Relaxed crystal structures

CuZn2GaS4 (Pmn21), relaxed in r2SCAN:
{"group": "Pmn2_1", "cell": {"a": 7.555, "b": 6.513, "c": 6.21}, "sites": [["Zn", "4b", 0.2494, 0.1685, 0], ["Cu", "2a", 0, 0.3379, 0.4974], ["Ga", "2a", 0, 0.6701, 0.0015], ["S", "2a", 0, 0.3407, 0.1288], ["S", "2a", 0, 0.6672, 0.6324], ["S", "4b", 0.2506, 0.8295, 0.1233]]}

CuZn2AlTe4 (Pmn21), relaxed in r2SCAN:
{"group": "Pmn2_1", "cell": {"a": 8.566, "b": 7.406, "c": 7.059}, "sites": [["Zn", "4b", 0.2491, 0.1674, 0], ["Cu", "2a", 0, 0.3383, 0.4993], ["Al", "2a", 0, 0.6697, 0.0017], ["Te", "2a", 0, 0.337, 0.1335], ["Te", "2a", 0, 0.6642, 0.6277], ["Te", "4b", 0.2552, 0.8297, 0.1238]]}

Cu2ZnTiS4 (Pmn21), relaxed in r2SCAN:
{"group": "Pmn2_1", "cell": {"a": 7.519, "b": 6.469, "c": 6.213}, "sites": [["Cu", "4b", 0.2493, 0.1722, 0], ["Zn", "2a", 0, 0.334, 0.5066], ["Ti", "2a", 0, 0.6699, 0.0082], ["S", "2a", 0, 0.3363, 0.1294], ["S", "2a", 0, 0.6724, 0.6396], ["S", "4b", 0.2482, 0.8398, 0.1328]]}

CuGaSi2As4 (Pmn21), relaxed in r2SCAN:
{"group": "Pmn2_1", "cell": {"a": 7.717, "b": 6.776, "c": 6.439}, "sites": [["Si", "4b", 0.2497, 0.1586, 0], ["Cu", "2a", 0, 0.333, 0.492], ["Ga", "2a", 0, 0.6766, -0.0018], ["As", "2a", 0, 0.3327, 0.1273], ["As", "2a", 0, 0.6623, 0.6148], ["As", "4b", 0.26, 0.8343, 0.1298]]}

Cu2GaAlS4 (Pmn21), relaxed in r2SCAN:
{"group": "Pmn2_1", "cell": {"a": 7.38, "b": 6.489, "c": 6.171}, "sites": [["Cu", "4b", 0.2497, 0.1713, 0], ["Ga", "2a", 0, 0.3386, 0.5095], ["Al", "2a", 0, 0.6633, 0.0105], ["S", "2a", 0, 0.3371, 0.1373], ["S", "2a", 0, 0.6665, 0.6424], ["S", "4b", 0.2484, 0.8372, 0.1309]]}
